Relaxed structures: P-3m1 MgO2H2(0001) on F-43m InP(111)B

7 cells of MgO2H2(0001) on 4 of InP(111)B, with [41-50] along [10-1]; the film is strained by +0.9% and +0.9% in the plane and −0.1% along its normal. The learned potential PET-MAD placed the film on the substrate, for up to three pairs of terminations. DFT then relaxed up to 6 Å on each side of the interface, with the rest of the substrate held and the rest of the film rigid, and the same atoms of each slab alone.

The interface (56 H, 28 In, 28 Mg, 56 O and 28 P atoms), relaxed in r2SCAN+rVV10:
196
Lattice="8.3241 0 0 -4.162 7.2089 0 0 0 53.76" pbc="T T F"
In 4.173 2.575 6.539
In -2.222 5.916 6.538
In 2.248 5.921 6.537
P 0.015 0.289 6.655
P -1.818 3.456 6.654
P 1.844 3.461 6.651
P 0.013 7.205 6.723
In 0.009 0.018 9.242
In -2.058 3.595 9.242
In 2.071 3.595 9.24
In 0.01 7.208 9.332
P 2.083 1.206 10.13
P 6.259 1.204 10.131
P 0.007 4.796 10.131
P 4.169 4.805 10.112
In 2.081 1.202 12.671
In 6.243 1.202 12.671
In 0 4.806 12.671
In 4.162 4.806 12.671
P 0 2.403 13.52
P 4.162 2.403 13.52
P -2.081 6.007 13.52
P 2.081 6.007 13.52
In 0 2.403 16.069
In 4.162 2.403 16.069
In -2.081 6.007 16.069
In 2.081 6.007 16.069
P 0 0 16.919
P 4.162 0 16.919
P -2.081 3.604 16.919
P 2.081 3.604 16.919
In 0 0 19.467
In 4.162 0 19.467
In -2.081 3.604 19.467
In 2.081 3.604 19.467
P 2.081 1.202 20.317
P 6.243 1.202 20.317
P 0 4.806 20.317
P 4.162 4.806 20.317
In 2.081 1.202 22.866
In 6.243 1.202 22.866
In 0 4.806 22.866
In 4.162 4.806 22.866
P -2.088 6.013 23.553
P 0.003 2.401 23.717
P 2.086 6.004 23.724
P 4.161 2.4 23.847
In -2.29 6.141 26.006
In 0.029 2.358 26.273
In 2.137 5.993 26.281
In 3.964 2.482 26.471
P -2.08 3.702 27.012
P -0.068 7.116 27.066
P 8.313 0.009 27.298
P 1.928 3.681 27.398
In -0.881 5.251 28.609
H 5.674 3.233 29.449
H 5.076 0.264 29.477
H -0.154 1.134 29.455
H 2.693 2.444 29.53
H 3.316 5.309 29.491
H -2.619 6.744 29.538
H 0.965 4.069 29.561
O 0.328 4.393 30.247
O -2.037 6.326 30.207
O 5.135 0.228 30.442
O -0.155 1.253 30.42
O 5.738 3.309 30.412
O 2.751 2.322 30.489
O 3.341 5.351 30.454
Mg 4.559 1.955 31.415
Mg -0.81 2.94 31.367
Mg 5.125 5.008 31.401
Mg 2.792 7.104 31.37
Mg 1.574 0.978 31.469
Mg 2.248 4.012 31.546
Mg -0.131 6.128 31.513
O -1.355 4.727 32.369
O 3.344 0.576 32.483
O 6.35 1.599 32.476
O 0.961 2.688 32.489
O 4.004 3.662 32.544
O 1.602 5.728 32.508
O -3.731 6.751 32.454
H -1.357 4.71 33.331
H 3.309 0.593 33.444
H 6.402 1.585 33.435
H 0.866 2.704 33.446
H -3.74 6.702 33.414
H 4.065 3.639 33.503
H 1.619 5.796 33.467
H 5.145 0.3 34.061
H -0.169 1.217 34.061
H 2.746 2.344 34.061
H 5.796 3.291 34.061
H 0.436 4.409 34.061
H 3.383 5.351 34.06
H -1.985 6.412 34.06
O 5.164 0.242 35.021
O -0.187 1.272 35.021
O 2.785 2.302 35.021
O 5.758 3.332 35.021
O 0.407 4.361 35.021
O 3.38 5.391 35.021
O -1.971 6.421 35.021
Mg 1.596 0.928 36.053
Mg 4.569 1.958 36.053
Mg -0.782 2.988 36.053
Mg 2.191 4.018 36.053
Mg 5.164 5.047 36.053
Mg -0.187 6.077 36.053
Mg 2.786 7.107 36.053
O 3.38 0.584 37.086
O 6.353 1.613 37.086
O 1.001 2.643 37.086
O 3.974 3.673 37.086
O -1.377 4.703 37.086
O 1.596 5.733 37.086
O -3.755 6.763 37.086
H 3.381 0.584 38.051
H 6.354 1.614 38.051
H 1.003 2.644 38.051
H 3.975 3.673 38.051
H -1.376 4.703 38.051
H 1.597 5.733 38.051
H -3.754 6.763 38.051
H 5.164 0.242 38.626
H -0.187 1.272 38.626
H 2.786 2.302 38.626
H 5.759 3.332 38.626
H 0.408 4.362 38.626
H 3.381 5.391 38.626
H -1.971 6.421 38.626
O 5.164 0.242 39.591
O -0.187 1.272 39.591
O 2.785 2.302 39.591
O 5.758 3.332 39.591
O 0.407 4.361 39.591
O 3.38 5.391 39.591
O -1.971 6.421 39.591
Mg 1.596 0.928 40.623
Mg 4.569 1.958 40.623
Mg -0.782 2.988 40.623
Mg 2.191 4.018 40.623
Mg 5.164 5.047 40.623
Mg -0.187 6.077 40.623
Mg 2.786 7.107 40.623
O 3.38 0.584 41.656
O 6.353 1.613 41.656
O 1.001 2.643 41.656
O 3.974 3.673 41.656
O -1.377 4.703 41.656
O 1.596 5.733 41.656
O -3.755 6.763 41.656
H 3.381 0.584 42.621
H 6.354 1.614 42.621
H 1.003 2.644 42.621
H 3.975 3.673 42.621
H -1.376 4.703 42.621
H 1.597 5.733 42.621
H -3.754 6.763 42.621
H 5.167 0.243 43.243
H -0.184 1.273 43.243
H 2.788 2.303 43.243
H 5.761 3.333 43.243
H 0.41 4.363 43.243
H 3.383 5.392 43.243
H -1.968 6.422 43.243
O 5.169 0.247 44.203
O -0.182 1.276 44.203
O 2.791 2.306 44.203
O 5.764 3.336 44.203
O 0.412 4.366 44.203
O 3.385 5.396 44.203
O -1.966 6.426 44.203
Mg 1.6 0.931 45.243
Mg 4.572 1.961 45.243
Mg -0.779 2.991 45.243
Mg 2.194 4.021 45.243
Mg 5.167 5.051 45.243
Mg -0.184 6.081 45.243
Mg 2.789 7.11 45.243
O 3.383 0.588 46.26
O 6.356 1.617 46.26
O 1.005 2.647 46.26
O 3.978 3.677 46.26
O -1.373 4.707 46.26
O 1.599 5.737 46.26
O -3.752 6.766 46.26
H 3.394 0.59 47.215
H 6.366 1.62 47.215
H 1.015 2.65 47.215
H 3.988 3.679 47.215
H -1.363 4.709 47.215
H 1.61 5.739 47.215
H -3.741 6.769 47.215

The strained slab of P-3m1 MgO2H2(0001) alone (56 H, 28 Mg and 56 O atoms), relaxed in r2SCAN+rVV10:
140
Lattice="8.3241 0 0 -4.162 7.2089 0 0 0 32" pbc="T T F"
H 5.167 0.242 7.12
H -0.184 1.272 7.12
H 2.789 2.301 7.12
H 5.762 3.331 7.12
H 0.411 4.361 7.12
H 3.384 5.391 7.12
H -1.968 6.421 7.12
O 5.166 0.244 8.076
O -0.186 1.274 8.076
O 2.787 2.304 8.076
O 5.76 3.334 8.076
O 0.409 4.363 8.076
O 3.382 5.393 8.076
O -1.969 6.423 8.076
Mg 1.598 0.931 9.102
Mg 4.571 1.961 9.102
Mg -0.78 2.99 9.102
Mg 2.193 4.02 9.102
Mg 5.165 5.05 9.102
Mg -0.186 6.08 9.102
Mg 2.787 7.11 9.102
O 3.382 0.588 10.138
O 6.355 1.617 10.138
O 1.003 2.647 10.138
O 3.976 3.677 10.138
O -1.375 4.707 10.138
O 1.598 5.737 10.138
O -3.753 6.767 10.138
H 3.38 0.588 11.099
H 6.353 1.617 11.099
H 1.002 2.647 11.099
H 3.975 3.677 11.099
H -1.377 4.707 11.099
H 1.597 5.737 11.099
H -3.755 6.767 11.099
H 5.162 0.245 11.721
H -0.189 1.275 11.721
H 2.784 2.305 11.721
H 5.757 3.335 11.721
H 0.406 4.365 11.721
H 3.378 5.394 11.721
H -1.973 6.424 11.721
O 5.162 0.246 12.682
O -0.189 1.276 12.682
O 2.784 2.306 12.682
O 5.757 3.336 12.682
O 0.406 4.365 12.682
O 3.378 5.395 12.682
O -1.973 6.425 12.682
Mg 1.595 0.932 13.714
Mg 4.567 1.962 13.714
Mg -0.784 2.992 13.714
Mg 2.189 4.021 13.714
Mg 5.162 5.051 13.714
Mg -0.189 6.081 13.714
Mg 2.784 7.111 13.714
O 3.378 0.588 14.746
O 6.351 1.617 14.746
O 1 2.647 14.746
O 3.973 3.677 14.746
O -1.379 4.707 14.746
O 1.594 5.737 14.746
O -3.757 6.767 14.746
H 3.379 0.588 15.711
H 6.352 1.618 15.711
H 1.001 2.648 15.711
H 3.974 3.677 15.711
H -1.377 4.707 15.711
H 1.595 5.737 15.711
H -3.756 6.767 15.711
H 5.163 0.246 16.287
H -0.189 1.276 16.287
H 2.784 2.306 16.287
H 5.757 3.336 16.287
H 0.406 4.365 16.287
H 3.379 5.395 16.287
H -1.972 6.425 16.287
O 5.162 0.246 17.252
O -0.189 1.276 17.252
O 2.784 2.306 17.252
O 5.757 3.336 17.252
O 0.406 4.365 17.252
O 3.378 5.395 17.252
O -1.973 6.425 17.252
Mg 1.595 0.932 18.284
Mg 4.567 1.962 18.284
Mg -0.784 2.992 18.284
Mg 2.189 4.021 18.284
Mg 5.162 5.051 18.284
Mg -0.189 6.081 18.284
Mg 2.784 7.111 18.284
O 3.378 0.588 19.316
O 6.351 1.617 19.316
O 1 2.647 19.316
O 3.973 3.677 19.316
O -1.379 4.707 19.316
O 1.594 5.737 19.316
O -3.757 6.767 19.316
H 3.379 0.588 20.281
H 6.352 1.618 20.281
H 1.001 2.648 20.281
H 3.974 3.677 20.281
H -1.377 4.707 20.281
H 1.595 5.737 20.281
H -3.756 6.767 20.281
H 5.165 0.247 20.904
H -0.186 1.277 20.904
H 2.787 2.307 20.904
H 5.76 3.337 20.904
H 0.408 4.367 20.904
H 3.381 5.396 20.904
H -1.97 6.426 20.904
O 5.167 0.251 21.863
O -0.184 1.28 21.863
O 2.789 2.31 21.863
O 5.762 3.34 21.863
O 0.411 4.37 21.863
O 3.384 5.4 21.863
O -1.968 6.43 21.863
Mg 1.598 0.935 22.904
Mg 4.571 1.965 22.904
Mg -0.78 2.995 22.904
Mg 2.192 4.025 22.904
Mg 5.165 5.055 22.904
Mg -0.186 6.085 22.904
Mg 2.787 7.114 22.904
O 3.381 0.592 23.921
O 6.354 1.621 23.921
O 1.003 2.651 23.921
O 3.976 3.681 23.921
O -1.375 4.711 23.921
O 1.598 5.741 23.921
O -3.753 6.771 23.921
H 3.392 0.594 24.876
H 6.365 1.624 24.876
H 1.014 2.654 24.876
H 3.986 3.684 24.876
H -1.365 4.713 24.876
H 1.608 5.743 24.876
H -3.743 6.773 24.876

The interface (56 H, 28 In, 28 Mg, 56 O and 28 P atoms), relaxed in r2SCAN+rVV10:
196
Lattice="8.3241 0 0 -4.162 7.2089 0 0 0 57.6" pbc="T T F"
P -2.079 6.01 7.114
In -2.077 3.839 8.683
In -3.952 7.098 8.689
In -0.203 7.091 8.69
P 6.247 1.202 9.272
In 2.088 3.614 9.573
P 2.087 1.191 9.863
P -0.014 4.817 9.863
P 4.189 4.822 9.864
In 6.242 1.203 12.052
In 2.081 1.203 12.389
In 0.002 4.806 12.388
In 4.161 4.806 12.389
P 0 2.403 13.149
P 4.162 2.403 13.149
P -2.081 6.007 13.149
P 2.081 6.007 13.149
In 0 2.403 15.697
In 4.162 2.403 15.697
In -2.081 6.007 15.697
In 2.081 6.007 15.697
P 0 0 16.547
P 4.162 0 16.547
P -2.081 3.604 16.547
P 2.081 3.604 16.547
In 0 0 19.096
In 4.162 0 19.096
In -2.081 3.604 19.096
In 2.081 3.604 19.096
P 2.081 1.202 19.945
P 6.243 1.202 19.945
P 0 4.806 19.945
P 4.162 4.806 19.945
In 2.081 1.202 22.494
In 6.243 1.202 22.494
In 0 4.806 22.494
In 4.162 4.806 22.494
P 0 2.403 23.343
P 4.162 2.403 23.343
P -2.081 6.007 23.343
P 2.081 6.007 23.343
In -0.013 2.388 25.894
In 4.148 2.406 25.906
In -2.107 6.013 25.894
In 2.079 6.023 25.892
P 8.313 0 26.703
P -2.064 3.618 26.767
P 2.039 3.628 26.756
P -0.015 7.178 26.764
In 4.144 7.205 29.246
In 4.127 0.463 29.278
In 2.465 3.393 29.266
In 5.833 3.367 29.28
P 6.289 1.144 30.347
P 1.976 1.188 30.338
P 4.153 4.885 30.352
H 2.72 1.003 32.747
H 5.755 1.95 32.747
H 0.418 2.93 32.715
H 3.419 4.091 32.743
H -2.112 5.094 32.717
H 1.041 6.2 32.715
H 3.934 7.149 32.726
O 2.766 0.969 33.704
O 5.732 2.003 33.704
O 0.386 3.015 33.668
O 3.355 4.057 33.699
O -2.009 5.091 33.669
O 0.988 6.129 33.668
O 3.95 7.149 33.684
Mg 4.545 0.63 34.706
Mg -0.81 1.655 34.707
Mg 2.169 2.682 34.705
Mg 5.136 3.715 34.71
Mg -0.212 4.745 34.653
Mg 2.763 5.773 34.704
Mg -2.589 6.808 34.701
O -1.395 3.381 35.732
O 1.56 4.402 35.728
O -0.804 6.45 35.73
O 6.328 0.277 35.753
O 0.97 1.311 35.752
O 3.949 2.342 35.761
O 4.545 5.437 35.753
H 6.329 0.289 36.714
H 0.979 1.299 36.713
H 3.948 2.342 36.722
H -1.37 3.404 36.693
H 1.532 4.41 36.688
H 4.531 5.441 36.714
H -0.799 6.419 36.69
H 2.771 0.955 37.32
H 5.739 2.018 37.32
H 0.391 3.011 37.32
H 3.34 4.057 37.32
H -2.019 5.089 37.32
H 0.984 6.132 37.32
H 3.944 7.151 37.32
O 2.759 0.97 38.281
O 5.732 2 38.281
O 0.381 3.03 38.281
O 3.354 4.06 38.281
O -1.997 5.09 38.281
O 0.976 6.119 38.281
O 3.949 7.149 38.281
Mg 4.543 0.626 39.313
Mg -0.808 1.656 39.313
Mg 2.165 2.686 39.313
Mg 5.138 3.716 39.313
Mg -0.213 4.746 39.313
Mg 2.76 5.776 39.313
Mg -2.592 6.805 39.313
O 6.327 0.282 40.346
O 0.975 1.312 40.346
O 3.948 2.342 40.346
O -1.403 3.372 40.346
O 1.57 4.401 40.346
O 4.543 5.431 40.346
O -0.808 6.461 40.346
H 6.328 0.282 41.311
H 0.977 1.312 41.311
H 3.949 2.342 41.311
H -1.402 3.372 41.311
H 1.571 4.402 41.311
H 4.544 5.431 41.311
H -0.807 6.461 41.311
H 2.76 0.97 41.886
H 5.733 2 41.886
H 0.382 3.03 41.886
H 3.355 4.06 41.886
H -1.997 5.09 41.886
H 0.976 6.12 41.886
H 3.949 7.149 41.886
O 2.759 0.97 42.851
O 5.732 2 42.851
O 0.381 3.03 42.851
O 3.354 4.06 42.851
O -1.997 5.09 42.851
O 0.976 6.119 42.851
O 3.949 7.149 42.851
Mg 4.543 0.626 43.883
Mg -0.808 1.656 43.883
Mg 2.165 2.686 43.883
Mg 5.138 3.716 43.883
Mg -0.213 4.746 43.883
Mg 2.76 5.776 43.883
Mg -2.592 6.805 43.883
O 6.327 0.282 44.916
O 0.975 1.312 44.916
O 3.948 2.342 44.916
O -1.403 3.372 44.916
O 1.57 4.401 44.916
O 4.543 5.431 44.916
O -0.808 6.461 44.916
H 6.328 0.282 45.881
H 0.977 1.312 45.881
H 3.949 2.342 45.881
H -1.402 3.372 45.881
H 1.571 4.402 45.881
H 4.544 5.431 45.881
H -0.807 6.461 45.881
H 2.762 0.972 46.504
H 5.735 2.001 46.504
H 0.384 3.031 46.504
H 3.357 4.061 46.504
H -1.994 5.091 46.504
H 0.979 6.121 46.504
H 3.952 7.151 46.504
O 2.765 0.975 47.463
O 5.737 2.005 47.463
O 0.386 3.034 47.463
O 3.359 4.064 47.463
O -1.992 5.094 47.463
O 0.981 6.124 47.463
O 3.954 7.154 47.463
Mg 4.546 0.63 48.503
Mg -0.805 1.66 48.503
Mg 2.168 2.689 48.503
Mg 5.141 3.719 48.503
Mg -0.21 4.749 48.503
Mg 2.763 5.779 48.503
Mg -2.588 6.809 48.503
O 6.33 0.286 49.52
O 0.979 1.316 49.52
O 3.952 2.346 49.52
O -1.399 3.375 49.52
O 1.573 4.405 49.52
O 4.546 5.435 49.52
O -0.805 6.465 49.52
H 6.34 0.288 50.475
H 0.989 1.318 50.475
H 3.962 2.348 50.475
H -1.389 3.378 50.475
H 1.584 4.408 50.475
H 4.557 5.438 50.475
H -0.794 6.467 50.475
